Relaxed surfaces of Mn2Pd5In (Pbam)

Miller indices refer to the conventional cell with roughly a = 5.6 Å, b = 11.0 Å, c = 4.1 Å. A slab's termination, or an adsorbate's site, needn't be the most stable one. Unless it was free, the lattice is the bulk crystal's, which may come from another functional.

A (041) slab with H added as an adsorbate (1 H, 8 In, 16 Mn and 40 Pd atoms, net moment 73.7 μB), relaxed in RPBE with the first 32 atoms held:
65
Lattice="5.6298 0 0 0 19.9912 0 0 0 21.5155" pbc="T T F"
In 2.794 7.974 5.823
In 0.021 17.969 5.823
Pd 4.464 0.453 6.028
Mn 4.539 5.37 6.03
Pd 3.98 10.449 6.028
Mn 3.906 15.366 6.03
Pd 0.284 2.932 6.081
Pd 3.111 2.969 6.11
Pd 1.627 5.521 6.136
Pd 0.003 7.934 6.09
Pd 2.531 12.927 6.081
Pd 5.333 12.965 6.11
Pd 1.188 15.517 6.136
Pd 2.812 17.93 6.09
Mn 1.702 0.546 6.208
Mn 1.112 10.541 6.208
Mn 4.521 1.932 8.207
Mn 3.923 11.928 8.207
Pd 3.977 6.982 8.263
Pd 2.498 9.454 8.313
Pd 4.467 16.977 8.263
Pd 0.317 19.449 8.313
Pd 1.595 2.047 8.438
In 2.801 4.506 8.363
Pd 5.624 4.518 8.365
Mn 1.098 7.091 8.423
Pd 5.313 9.514 8.393
Pd 1.219 12.043 8.438
In 0.014 14.502 8.363
Pd 2.821 14.514 8.365
Mn 1.717 17.087 8.423
Pd 3.132 19.509 8.393
Pd 4.036 3.518 10.578
Pd 2.499 6.049 10.623
Mn 3.91 8.471 10.592
In 5.611 11.058 10.649
Pd 4.406 13.515 10.574
Pd 0.307 16.03 10.645
Mn 4.531 18.463 10.594
Pd 0.009 1.047 10.654
In 2.831 1.057 10.652
Pd 5.315 6.109 10.703
Pd 2.804 11.044 10.658
Pd 3.126 16.107 10.693
Mn 1.108 3.635 10.811
Pd 1.16 8.58 10.752
Mn 1.704 13.63 10.809
Pd 1.65 18.572 10.75
Mn 3.925 5.02 12.806
Mn 4.492 15.009 12.828
Pd 4.006 0.051 12.879
Pd 2.514 2.594 12.904
Pd 5.342 2.639 12.936
Pd 2.814 7.632 12.927
Pd 4.434 10.043 12.872
Pd 0.302 12.582 12.901
Pd 5.622 17.622 12.923
Mn 1.093 0.195 12.986
Pd 1.166 5.116 12.989
Mn 1.706 10.18 12.989
Pd 3.095 12.624 12.963
Pd 1.637 15.113 13.02
In 5.603 7.587 13.197
In 2.828 17.602 13.193
H 2.803 14.084 13.897

A (041) slab with H added as an adsorbate (1 H, 8 In, 16 Mn and 40 Pd atoms, net moment 73.9 μB), relaxed in RPBE with the first 32 atoms held:
65
Lattice="5.6298 0 0 0 19.9912 0 0 0 21.5155" pbc="T T F"
In 2.794 7.974 5.823
In 0.021 17.969 5.823
Pd 4.464 0.453 6.028
Mn 4.539 5.37 6.03
Pd 3.98 10.449 6.028
Mn 3.906 15.366 6.03
Pd 0.284 2.932 6.081
Pd 3.111 2.969 6.11
Pd 1.627 5.521 6.136
Pd 0.003 7.934 6.09
Pd 2.531 12.927 6.081
Pd 5.333 12.965 6.11
Pd 1.188 15.517 6.136
Pd 2.812 17.93 6.09
Mn 1.702 0.546 6.208
Mn 1.112 10.541 6.208
Mn 4.521 1.932 8.207
Mn 3.923 11.928 8.207
Pd 3.977 6.982 8.263
Pd 2.498 9.454 8.313
Pd 4.467 16.977 8.263
Pd 0.317 19.449 8.313
Pd 1.595 2.047 8.438
In 2.801 4.506 8.363
Pd 5.624 4.518 8.365
Mn 1.098 7.091 8.423
Pd 5.313 9.514 8.393
Pd 1.219 12.043 8.438
In 0.014 14.502 8.363
Pd 2.821 14.514 8.365
Mn 1.717 17.087 8.423
Pd 3.132 19.509 8.393
Pd 4.035 3.519 10.578
Pd 2.498 6.048 10.621
Mn 3.917 8.472 10.586
Pd 4.429 13.515 10.587
Pd 0.311 16.045 10.62
Mn 4.532 18.465 10.593
Pd 0.007 1.046 10.654
In 2.83 1.057 10.652
Pd 5.314 6.11 10.702
Pd 2.815 11.028 10.666
In 5.614 11.056 10.662
Pd 3.128 16.104 10.699
Mn 1.108 3.633 10.812
Pd 1.168 8.584 10.751
Mn 1.719 13.627 10.8
Pd 1.652 18.573 10.755
Mn 3.929 5.016 12.807
Mn 4.504 15.025 12.812
Pd 3.997 0.041 12.879
Pd 2.513 2.59 12.905
Pd 5.342 2.636 12.936
Pd 2.836 7.651 12.908
Pd 3.089 12.665 12.936
Pd 5.621 17.626 12.927
Mn 1.088 0.193 12.987
Pd 1.173 5.114 12.99
Pd 4.458 10.062 12.954
Mn 1.731 10.196 13.02
Pd 0.286 12.589 12.964
Pd 1.621 15.105 12.972
In 5.621 7.582 13.187
In 2.828 17.577 13.2
H 0.103 11.042 13.853

A (041) slab with S added as an adsorbate (8 In, 16 Mn, 40 Pd and 1 S atoms, net moment 73.3 μB), relaxed in RPBE with the first 32 atoms held:
65
Lattice="5.6298 0 0 0 19.9912 0 0 0 21.5155" pbc="T T F"
In 2.794 7.974 5.823
In 0.021 17.969 5.823
Pd 4.464 0.453 6.028
Mn 4.539 5.37 6.03
Pd 3.98 10.449 6.028
Mn 3.906 15.366 6.03
Pd 0.284 2.932 6.081
Pd 3.111 2.969 6.11
Pd 1.627 5.521 6.136
Pd 0.003 7.934 6.09
Pd 2.531 12.927 6.081
Pd 5.333 12.965 6.11
Pd 1.188 15.517 6.136
Pd 2.812 17.93 6.09
Mn 1.702 0.546 6.208
Mn 1.112 10.541 6.208
Mn 4.521 1.932 8.207
Mn 3.923 11.928 8.207
Pd 3.977 6.982 8.263
Pd 2.498 9.454 8.313
Pd 4.467 16.977 8.263
Pd 0.317 19.449 8.313
Pd 1.595 2.047 8.438
In 2.801 4.506 8.363
Pd 5.624 4.518 8.365
Mn 1.098 7.091 8.423
Pd 5.313 9.514 8.393
Pd 1.219 12.043 8.438
In 0.014 14.502 8.363
Pd 2.821 14.514 8.365
Mn 1.717 17.087 8.423
Pd 3.132 19.509 8.393
Pd 4.029 3.517 10.6
Pd 2.505 6.055 10.618
Mn 3.913 8.472 10.59
Pd 4.407 13.508 10.574
Pd 0.317 16.036 10.615
Mn 4.526 18.468 10.599
Pd 0.002 1.051 10.651
In 2.818 1.064 10.67
Pd 5.317 6.112 10.693
Pd 1.161 8.582 10.749
Pd 2.803 11.041 10.653
In 5.611 11.052 10.65
Pd 3.131 16.098 10.7
Mn 1.115 3.649 10.81
Mn 1.705 13.624 10.807
Pd 1.641 18.573 10.753
Mn 3.934 5.056 12.807
Mn 4.509 14.998 12.806
Pd 4.006 0.009 12.867
Pd 2.57 2.651 12.942
Pd 2.816 7.648 12.923
Pd 4.437 10.049 12.881
Pd 0.296 12.582 12.906
Pd 3.097 12.626 12.936
Pd 5.613 17.576 12.919
Mn 1.092 0.101 13.032
Pd 5.332 2.68 12.963
Pd 1.173 5.159 12.983
Mn 1.716 10.195 12.989
Pd 1.642 15.094 12.986
In 5.606 7.606 13.194
In 2.825 17.562 13.186
S 1.127 1.756 14.586

A (041) slab with S added as an adsorbate (8 In, 16 Mn, 40 Pd and 1 S atoms, net moment 73.5 μB), relaxed in RPBE with the first 32 atoms held:
65
Lattice="5.6298 0 0 0 19.9912 0 0 0 21.5155" pbc="T T F"
In 2.794 7.974 5.823
In 0.021 17.969 5.823
Pd 4.464 0.453 6.028
Mn 4.539 5.37 6.03
Pd 3.98 10.449 6.028
Mn 3.906 15.366 6.03
Pd 0.284 2.932 6.081
Pd 3.111 2.969 6.11
Pd 1.627 5.521 6.136
Pd 0.003 7.934 6.09
Pd 2.531 12.927 6.081
Pd 5.333 12.965 6.11
Pd 1.188 15.517 6.136
Pd 2.812 17.93 6.09
Mn 1.702 0.546 6.208
Mn 1.112 10.541 6.208
Mn 4.521 1.932 8.207
Mn 3.923 11.928 8.207
Pd 3.977 6.982 8.263
Pd 2.498 9.454 8.313
Pd 4.467 16.977 8.263
Pd 0.317 19.449 8.313
Pd 1.595 2.047 8.438
In 2.801 4.506 8.363
Pd 5.624 4.518 8.365
Mn 1.098 7.091 8.423
Pd 5.313 9.514 8.393
Pd 1.219 12.043 8.438
In 0.014 14.502 8.363
Pd 2.821 14.514 8.365
Mn 1.717 17.087 8.423
Pd 3.132 19.509 8.393
In 2.834 1.062 10.649
Pd 4.039 3.515 10.576
Pd 2.499 6.038 10.62
Mn 3.907 8.465 10.588
In 5.599 11.05 10.648
Pd 4.418 13.517 10.578
Pd 0.311 16.048 10.621
Mn 4.53 18.468 10.587
Pd 0.01 1.047 10.653
Pd 5.315 6.101 10.705
Pd 2.776 11.06 10.67
Pd 3.115 16.102 10.698
Pd 1.653 18.582 10.748
Mn 1.111 3.63 10.808
Pd 1.16 8.57 10.753
Mn 1.725 13.638 10.817
Mn 3.934 5.006 12.81
Mn 4.5 15.128 12.796
Pd 4.002 0.057 12.879
Pd 2.521 2.591 12.907
Pd 5.348 2.635 12.937
Pd 2.827 7.59 12.924
Pd 4.454 9.981 12.862
Pd 0.423 12.494 12.943
Pd 0.007 17.665 12.918
Mn 1.099 0.214 12.991
Pd 1.175 5.096 12.991
Mn 1.749 10.126 12.988
Pd 3.185 12.584 13.006
Pd 1.633 15.115 13
In 5.619 7.552 13.204
In 2.831 17.598 13.185
S 4.686 13.649 14.496

A (041) slab (8 In, 16 Mn and 40 Pd atoms, net moment 74.1 μB), relaxed in RPBE with the first 32 atoms held:
64
Lattice="5.6298 0 0 0 19.9912 0 0 0 21.5155" pbc="T T F"
In 2.794 7.974 5.823
In 0.021 17.969 5.823
Pd 4.464 0.453 6.028
Mn 4.539 5.37 6.03
Pd 3.98 10.449 6.028
Mn 3.906 15.366 6.03
Pd 0.284 2.932 6.081
Pd 3.111 2.969 6.11
Pd 1.627 5.521 6.136
Pd 0.003 7.934 6.09
Pd 2.531 12.927 6.081
Pd 5.333 12.965 6.11
Pd 1.188 15.517 6.136
Pd 2.812 17.93 6.09
Mn 1.702 0.546 6.208
Mn 1.112 10.541 6.208
Mn 4.521 1.932 8.207
Mn 3.923 11.928 8.207
Pd 3.977 6.982 8.263
Pd 2.498 9.454 8.313
Pd 4.467 16.977 8.263
Pd 0.317 19.449 8.313
Pd 1.595 2.047 8.438
In 2.801 4.506 8.363
Pd 5.624 4.518 8.365
Mn 1.098 7.091 8.423
Pd 5.313 9.514 8.393
Pd 1.219 12.043 8.438
In 0.014 14.502 8.363
Pd 2.821 14.514 8.365
Mn 1.717 17.087 8.423
Pd 3.132 19.509 8.393
Pd 4.037 3.519 10.578
Pd 2.499 6.048 10.624
Mn 3.911 8.47 10.594
Pd 4.408 13.514 10.577
Pd 0.315 16.044 10.623
Mn 4.532 18.466 10.592
Pd 0.008 1.047 10.653
In 2.83 1.059 10.652
Pd 5.315 6.109 10.703
Pd 2.805 11.043 10.653
In 5.613 11.054 10.652
Pd 3.13 16.105 10.703
Mn 1.108 3.635 10.812
Pd 1.16 8.579 10.754
Mn 1.706 13.631 10.812
Pd 1.654 18.575 10.754
Mn 3.927 5.019 12.807
Mn 4.518 15.013 12.807
Pd 4.003 0.042 12.877
Pd 2.516 2.593 12.905
Pd 5.345 2.633 12.938
Pd 2.818 7.629 12.928
Pd 4.443 10.038 12.879
Pd 0.301 12.588 12.905
Pd 3.102 12.63 12.936
Pd 5.626 17.624 12.926
Mn 1.091 0.193 12.986
Pd 1.167 5.114 12.988
Mn 1.723 10.189 12.987
Pd 1.648 15.109 12.99
In 5.609 7.586 13.197
In 2.836 17.581 13.196

A (041) slab with O added as an adsorbate (8 In, 16 Mn, 1 O and 40 Pd atoms, net moment 73.1 μB), relaxed in RPBE with the first 32 atoms held:
65
Lattice="5.6298 0 0 0 19.9912 0 0 0 21.5155" pbc="T T F"
In 2.794 7.974 5.823
In 0.021 17.969 5.823
Pd 4.464 0.453 6.028
Mn 4.539 5.37 6.03
Pd 3.98 10.449 6.028
Mn 3.906 15.366 6.03
Pd 0.284 2.932 6.081
Pd 3.111 2.969 6.11
Pd 1.627 5.521 6.136
Pd 0.003 7.934 6.09
Pd 2.531 12.927 6.081
Pd 5.333 12.965 6.11
Pd 1.188 15.517 6.136
Pd 2.812 17.93 6.09
Mn 1.702 0.546 6.208
Mn 1.112 10.541 6.208
Mn 4.521 1.932 8.207
Mn 3.923 11.928 8.207
Pd 3.977 6.982 8.263
Pd 2.498 9.454 8.313
Pd 4.467 16.977 8.263
Pd 0.317 19.449 8.313
Pd 1.595 2.047 8.438
In 2.801 4.506 8.363
Pd 5.624 4.518 8.365
Mn 1.098 7.091 8.423
Pd 5.313 9.514 8.393
Pd 1.219 12.043 8.438
In 0.014 14.502 8.363
Pd 2.821 14.514 8.365
Mn 1.717 17.087 8.423
Pd 3.132 19.509 8.393
Pd 4.033 3.516 10.577
Pd 2.495 6.043 10.622
Mn 3.906 8.465 10.59
In 5.605 11.054 10.639
Pd 4.414 13.528 10.584
Mn 4.53 18.463 10.587
Pd 0.005 1.05 10.652
In 2.827 1.057 10.651
Pd 5.312 6.104 10.703
Pd 2.801 11.047 10.66
Pd 0.315 16.023 10.654
Pd 3.135 16.104 10.708
Pd 1.639 18.574 10.736
Mn 1.107 3.632 10.81
Pd 1.158 8.576 10.751
Mn 1.705 13.629 10.81
Mn 3.924 5.016 12.808
Pd 3.999 0.062 12.885
Pd 2.511 2.594 12.905
Pd 5.338 2.64 12.937
Pd 2.815 7.615 12.926
Pd 4.445 10.01 12.858
Pd 0.306 12.542 12.881
Mn 4.536 15.015 12.894
Pd 5.608 17.632 12.914
Mn 1.082 0.199 12.987
Pd 1.165 5.108 12.99
Mn 1.722 10.172 12.983
Pd 3.099 12.553 12.958
Pd 1.603 15.125 13.024
In 2.816 17.613 13.148
In 5.608 7.572 13.197
O 3.389 14.35 14.103

A (041) slab with O added as an adsorbate (8 In, 16 Mn, 1 O and 40 Pd atoms, net moment 73.1 μB), relaxed in RPBE with the first 32 atoms held:
65
Lattice="5.6298 0 0 0 19.9912 0 0 0 21.5155" pbc="T T F"
In 2.794 7.974 5.823
In 0.021 17.969 5.823
Pd 4.464 0.453 6.028
Mn 4.539 5.37 6.03
Pd 3.98 10.449 6.028
Mn 3.906 15.366 6.03
Pd 0.284 2.932 6.081
Pd 3.111 2.969 6.11
Pd 1.627 5.521 6.136
Pd 0.003 7.934 6.09
Pd 2.531 12.927 6.081
Pd 5.333 12.965 6.11
Pd 1.188 15.517 6.136
Pd 2.812 17.93 6.09
Mn 1.702 0.546 6.208
Mn 1.112 10.541 6.208
Mn 4.521 1.932 8.207
Mn 3.923 11.928 8.207
Pd 3.977 6.982 8.263
Pd 2.498 9.454 8.313
Pd 4.467 16.977 8.263
Pd 0.317 19.449 8.313
Pd 1.595 2.047 8.438
In 2.801 4.506 8.363
Pd 5.624 4.518 8.365
Mn 1.098 7.091 8.423
Pd 5.313 9.514 8.393
Pd 1.219 12.043 8.438
In 0.014 14.502 8.363
Pd 2.821 14.514 8.365
Mn 1.717 17.087 8.423
Pd 3.132 19.509 8.393
In 2.833 1.059 10.649
Pd 4.037 3.514 10.576
Pd 2.497 6.04 10.621
Mn 3.907 8.462 10.587
Pd 4.415 13.526 10.568
Pd 0.315 16.041 10.619
Mn 4.533 18.464 10.588
Pd 0.01 1.046 10.653
Pd 5.313 6.101 10.703
Pd 2.794 11.049 10.658
In 5.605 11.06 10.659
Pd 3.135 16.101 10.705
Pd 1.654 18.577 10.749
Mn 1.109 3.63 10.808
Pd 1.157 8.574 10.751
Mn 1.715 13.615 10.82
Mn 3.928 5.011 12.809
Mn 4.518 15.057 12.845
Pd 4.005 0.055 12.879
Pd 2.516 2.59 12.905
Pd 5.344 2.634 12.937
Pd 2.816 7.604 12.923
Pd 4.438 9.984 12.862
Pd 0.345 12.514 12.944
Pd 0.001 17.639 12.917
Mn 1.096 0.2 12.989
Pd 1.168 5.099 12.991
Mn 1.723 10.179 12.976
Pd 3.131 12.568 12.971
Pd 1.637 15.144 12.958
In 5.614 7.562 13.196
In 2.845 17.594 13.188
O 4.542 13.794 14.086

A (041) slab with O added as an adsorbate (8 In, 16 Mn, 1 O and 40 Pd atoms, net moment 73.3 μB), relaxed in RPBE with the first 32 atoms held:
65
Lattice="5.6298 0 0 0 19.9912 0 0 0 21.5155" pbc="T T F"
In 2.794 7.974 5.823
In 0.021 17.969 5.823
Pd 4.464 0.453 6.028
Mn 4.539 5.37 6.03
Pd 3.98 10.449 6.028
Mn 3.906 15.366 6.03
Pd 0.284 2.932 6.081
Pd 3.111 2.969 6.11
Pd 1.627 5.521 6.136
Pd 0.003 7.934 6.09
Pd 2.531 12.927 6.081
Pd 5.333 12.965 6.11
Pd 1.188 15.517 6.136
Pd 2.812 17.93 6.09
Mn 1.702 0.546 6.208
Mn 1.112 10.541 6.208
Mn 4.521 1.932 8.207
Mn 3.923 11.928 8.207
Pd 3.977 6.982 8.263
Pd 2.498 9.454 8.313
Pd 4.467 16.977 8.263
Pd 0.317 19.449 8.313
Pd 1.595 2.047 8.438
In 2.801 4.506 8.363
Pd 5.624 4.518 8.365
Mn 1.098 7.091 8.423
Pd 5.313 9.514 8.393
Pd 1.219 12.043 8.438
In 0.014 14.502 8.363
Pd 2.821 14.514 8.365
Mn 1.717 17.087 8.423
Pd 3.132 19.509 8.393
Pd 4.038 3.514 10.575
Pd 2.499 6.041 10.618
Mn 3.914 8.465 10.589
Pd 2.816 11.038 10.646
Pd 4.417 13.512 10.603
Pd 0.312 16.055 10.615
Mn 4.534 18.47 10.591
Pd 0.012 1.048 10.653
In 2.834 1.058 10.65
Pd 5.315 6.101 10.701
In 0.001 11.058 10.664
Pd 3.131 16.113 10.693
Mn 1.111 3.63 10.807
Pd 1.172 8.577 10.763
Mn 1.706 13.645 10.812
Pd 1.655 18.579 10.752
Mn 3.934 5.009 12.807
Pd 4.434 9.983 12.835
Mn 4.512 15.031 12.805
Pd 4.008 0.055 12.882
Pd 2.52 2.589 12.905
Pd 5.348 2.633 12.936
Pd 2.825 7.593 12.922
Pd 0.255 12.636 12.923
Pd 0 17.643 12.923
Mn 1.098 0.201 12.989
Pd 1.173 5.099 12.988
Pd 3.114 12.683 12.956
Pd 1.643 15.164 12.977
Mn 1.73 10.146 13.062
In 5.622 7.566 13.189
In 2.843 17.602 13.196
O 1.687 11.586 14.146

A (041) slab with CO added as an adsorbate (1 C, 8 In, 16 Mn, 1 O and 40 Pd atoms, net moment 73.8 μB), relaxed in RPBE with the first 32 atoms held:
66
Lattice="5.6298 0 0 0 19.9912 0 0 0 21.5155" pbc="T T F"
In 2.794 7.974 5.823
In 0.021 17.969 5.823
Pd 4.464 0.453 6.028
Mn 4.539 5.37 6.03
Pd 3.98 10.449 6.028
Mn 3.906 15.366 6.03
Pd 0.284 2.932 6.081
Pd 3.111 2.969 6.11
Pd 1.627 5.521 6.136
Pd 0.003 7.934 6.09
Pd 2.531 12.927 6.081
Pd 5.333 12.965 6.11
Pd 1.188 15.517 6.136
Pd 2.812 17.93 6.09
Mn 1.702 0.546 6.208
Mn 1.112 10.541 6.208
Mn 4.521 1.932 8.207
Mn 3.923 11.928 8.207
Pd 3.977 6.982 8.263
Pd 2.498 9.454 8.313
Pd 4.467 16.977 8.263
Pd 0.317 19.449 8.313
Pd 1.595 2.047 8.438
In 2.801 4.506 8.363
Pd 5.624 4.518 8.365
Mn 1.098 7.091 8.423
Pd 5.313 9.514 8.393
Pd 1.219 12.043 8.438
In 0.014 14.502 8.363
Pd 2.821 14.514 8.365
Mn 1.717 17.087 8.423
Pd 3.132 19.509 8.393
Pd 4.038 3.519 10.577
Pd 2.5 6.051 10.622
Mn 3.91 8.474 10.583
Pd 4.412 13.52 10.588
Pd 0.322 16.039 10.624
Mn 4.538 18.464 10.593
Pd 0.013 1.043 10.653
In 2.836 1.058 10.651
Pd 5.315 6.111 10.705
Pd 2.794 11.053 10.66
In 5.604 11.061 10.663
Pd 3.138 16.099 10.7
Mn 1.11 3.632 10.81
Pd 1.154 8.588 10.757
Mn 1.709 13.635 10.79
Pd 1.66 18.571 10.754
Mn 3.936 5.009 12.808
Mn 4.537 15.033 12.807
Pd 4.007 0.037 12.876
Pd 2.521 2.589 12.905
Pd 5.35 2.633 12.935
Pd 2.845 7.637 12.914
Pd 0.009 17.619 12.925
Mn 1.098 0.193 12.987
Pd 1.18 5.113 12.987
Mn 1.743 10.148 12.987
Pd 4.483 10.082 13.002
Pd 0.316 12.569 13.025
Pd 1.672 15.071 12.97
Pd 3.127 12.6 13.064
In 5.624 7.578 13.201
In 2.842 17.571 13.194
C 4.521 11.781 14.407
O 4.512 11.754 15.59

A (041) slab with CO added as an adsorbate (1 C, 8 In, 16 Mn, 1 O and 40 Pd atoms, net moment 74 μB), relaxed in RPBE with the first 32 atoms held:
66
Lattice="5.6298 0 0 0 19.9912 0 0 0 21.5155" pbc="T T F"
In 2.794 7.974 5.823
In 0.021 17.969 5.823
Pd 4.464 0.453 6.028
Mn 4.539 5.37 6.03
Pd 3.98 10.449 6.028
Mn 3.906 15.366 6.03
Pd 0.284 2.932 6.081
Pd 3.111 2.969 6.11
Pd 1.627 5.521 6.136
Pd 0.003 7.934 6.09
Pd 2.531 12.927 6.081
Pd 5.333 12.965 6.11
Pd 1.188 15.517 6.136
Pd 2.812 17.93 6.09
Mn 1.702 0.546 6.208
Mn 1.112 10.541 6.208
Mn 4.521 1.932 8.207
Mn 3.923 11.928 8.207
Pd 3.977 6.982 8.263
Pd 2.498 9.454 8.313
Pd 4.467 16.977 8.263
Pd 0.317 19.449 8.313
Pd 1.595 2.047 8.438
In 2.801 4.506 8.363
Pd 5.624 4.518 8.365
Mn 1.098 7.091 8.423
Pd 5.313 9.514 8.393
Pd 1.219 12.043 8.438
In 0.014 14.502 8.363
Pd 2.821 14.514 8.365
Mn 1.717 17.087 8.423
Pd 3.132 19.509 8.393
Pd 4.032 3.516 10.607
Pd 2.499 6.043 10.632
Mn 3.909 8.473 10.59
Pd 4.404 13.515 10.577
Pd 0.312 16.042 10.623
Mn 4.532 18.462 10.588
Pd 0.005 1.054 10.659
In 2.823 1.063 10.654
Pd 5.32 6.102 10.706
Pd 2.801 11.042 10.653
In 5.609 11.056 10.651
Pd 3.127 16.104 10.704
Pd 1.651 18.573 10.749
Mn 1.111 3.637 10.782
Pd 1.157 8.578 10.75
Mn 1.702 13.63 10.811
Mn 3.932 5.077 12.791
Mn 4.509 15.01 12.808
Pd 3.997 0.055 12.872
Pd 2.806 7.64 12.926
Pd 4.427 10.048 12.878
Pd 0.29 12.591 12.905
Pd 3.092 12.635 12.935
Pd 5.619 17.622 12.924
Mn 1.096 0.137 12.973
Pd 2.542 2.629 12.999
Pd 5.377 2.637 13.015
Pd 1.161 5.095 13.039
Mn 1.711 10.204 12.989
Pd 1.638 15.11 12.989
In 5.607 7.608 13.203
In 2.835 17.577 13.2
C 1.112 3.441 14.38
O 1.123 3.42 15.566
